Relaxed point defects in Pd5V4 (Immm)

Each is one defect in a periodic cell, named by the atoms that it adds and removes. Nearby atoms may have rearranged, and its site needn't be the most stable one. Unless it was free, the lattice is the bulk crystal's, which may come from another functional.

One V vacancy (Pd40V31, net moment 1.9 μB), relaxed in r2SCAN:
71
Lattice="-5.4698 0 -7.6662 -5.4765 0 7.6709 -4.1023 12.4562 -5.7497" pbc="T T T"
V -8.205 11.045 -11.5
V -6.836 4.162 -9.581
Pd -6.828 9.718 -9.558
Pd -9.572 9.713 -9.545
Pd -5.469 2.753 -7.653
Pd -8.203 5.496 -7.673
V -8.203 8.23 -7.666
V -5.47 8.285 -7.666
V -10.943 11.078 -7.664
V -8.143 11.074 -7.666
V -4.104 1.353 -5.751
V -6.839 4.218 -5.754
Pd -12.314 9.711 -5.783
Pd -9.572 9.708 -5.785
Pd -6.827 9.718 -5.778
V -6.839 1.383 -5.74
V -9.575 4.212 -5.748
Pd -9.575 6.96 -5.739
Pd -6.84 6.975 -5.739
Pd -4.104 6.974 -5.737
Pd -6.838 12.451 -5.743
Pd -4.105 12.452 -5.747
Pd -8.208 0.005 -3.81
Pd -5.472 0.005 -3.811
Pd -8.208 2.754 -3.848
Pd -5.471 2.754 -3.848
Pd -10.946 5.486 -3.822
Pd -8.208 5.494 -3.829
Pd -5.471 5.494 -3.83
Pd -2.735 5.486 -3.825
V -10.945 8.277 -3.841
V -8.208 8.301 -3.832
V -5.472 8.279 -3.821
V -2.734 8.297 -3.833
V -8.209 11.044 -3.83
V -10.944 11.051 -3.835
V -5.473 11.052 -3.828
V -1.367 1.324 -1.915
V -9.573 1.424 -1.912
V -6.84 1.425 -1.914
V -4.108 1.421 -1.915
V -9.57 4.206 -1.912
V -6.841 4.203 -1.914
V -4.109 4.201 -1.914
Pd -12.312 6.979 -1.925
Pd -9.576 6.981 -1.926
Pd -6.841 6.969 -1.923
Pd -4.102 6.969 -1.923
Pd -9.589 9.72 -1.883
Pd -6.844 9.713 -1.876
Pd -12.311 12.45 -1.914
Pd -9.578 12.452 -1.918
Pd -8.209 0.003 -0.018
Pd -5.474 0.002 -0.019
Pd -2.738 2.744 0.015
Pd -8.21 2.755 0.02
Pd -5.473 2.752 0.019
Pd -10.946 5.514 -0.002
Pd -8.211 5.504 0.002
Pd -5.473 5.5 0.001
V -8.211 8.233 0.005
V -5.473 8.236 0.004
V -8.273 11.077 0.005
V -6.843 1.38 1.911
V -4.107 1.351 1.918
V -9.58 4.216 1.919
V -6.844 4.214 1.924
Pd -6.844 6.963 1.931
Pd -9.589 9.718 1.896
Pd -8.213 2.743 3.824
Pd -5.474 2.743 3.823

One Pd vacancy (Pd39V32, net moment 0.2 μB), relaxed in r2SCAN:
71
Lattice="-5.4698 0 -7.6662 -5.4765 0 7.6709 -4.1023 12.4562 -5.7497" pbc="T T T"
V -6.833 4.229 -9.554
Pd -9.574 9.702 -9.591
Pd -6.815 6.926 -9.532
Pd -5.47 2.809 -7.667
Pd -8.167 5.481 -7.663
V -8.207 8.256 -7.665
V -5.47 8.261 -7.666
V -8.205 11.049 -7.665
V -5.471 11.032 -7.665
V -10.942 11.053 -7.665
V -6.836 1.407 -5.753
V -6.838 4.223 -5.777
Pd -6.82 6.93 -5.794
Pd -9.57 6.951 -5.759
V -9.579 4.202 -5.745
Pd -12.312 9.702 -5.739
Pd -9.577 9.698 -5.737
Pd -6.84 9.695 -5.731
Pd -4.1 9.694 -5.73
Pd -9.576 12.451 -5.749
Pd -8.208 0.001 -3.829
Pd -5.471 0.001 -3.833
Pd -2.735 -0.001 -3.828
Pd -8.208 2.761 -3.832
Pd -5.471 2.757 -3.839
Pd -2.735 2.76 -3.832
Pd -10.944 5.501 -3.82
Pd -8.208 5.501 -3.831
Pd -5.472 5.502 -3.842
Pd -2.735 5.501 -3.833
V -10.945 8.235 -3.826
V -8.208 8.222 -3.831
V -5.471 8.235 -3.835
V -2.735 8.221 -3.834
V -13.68 11.068 -3.83
V -10.944 11.066 -3.828
V -8.209 11.062 -3.83
V -5.471 11.072 -3.834
V -9.577 1.408 -1.91
V -6.838 1.395 -1.919
V -4.108 1.393 -1.919
V -1.365 1.403 -1.912
V -9.579 4.222 -1.884
V -6.837 4.202 -1.917
V -4.105 4.203 -1.918
Pd -9.596 6.929 -1.867
Pd -6.846 6.953 -1.903
Pd -4.099 6.952 -1.904
Pd -12.316 9.693 -1.931
Pd -9.576 9.695 -1.928
Pd -6.839 9.702 -1.925
Pd -8.209 0.001 0.002
Pd -2.736 -0.001 -0.003
Pd -5.473 2.743 0.004
Pd -8.215 2.755 0.003
Pd -2.731 2.754 0.001
Pd -8.249 5.482 0.002
Pd -5.473 5.483 0.002
V -8.209 8.256 0.003
V -5.473 8.257 0.002
V -8.212 11.054 0.004
V -9.58 1.404 1.917
V -6.84 1.393 1.925
V -4.108 1.391 1.923
V -9.583 4.227 1.892
V -6.841 4.203 1.923
Pd -9.601 6.927 1.87
Pd -6.848 6.952 1.908
Pd -5.476 0 3.844
Pd -5.475 2.756 3.843
Pd -5.476 0.005 7.666
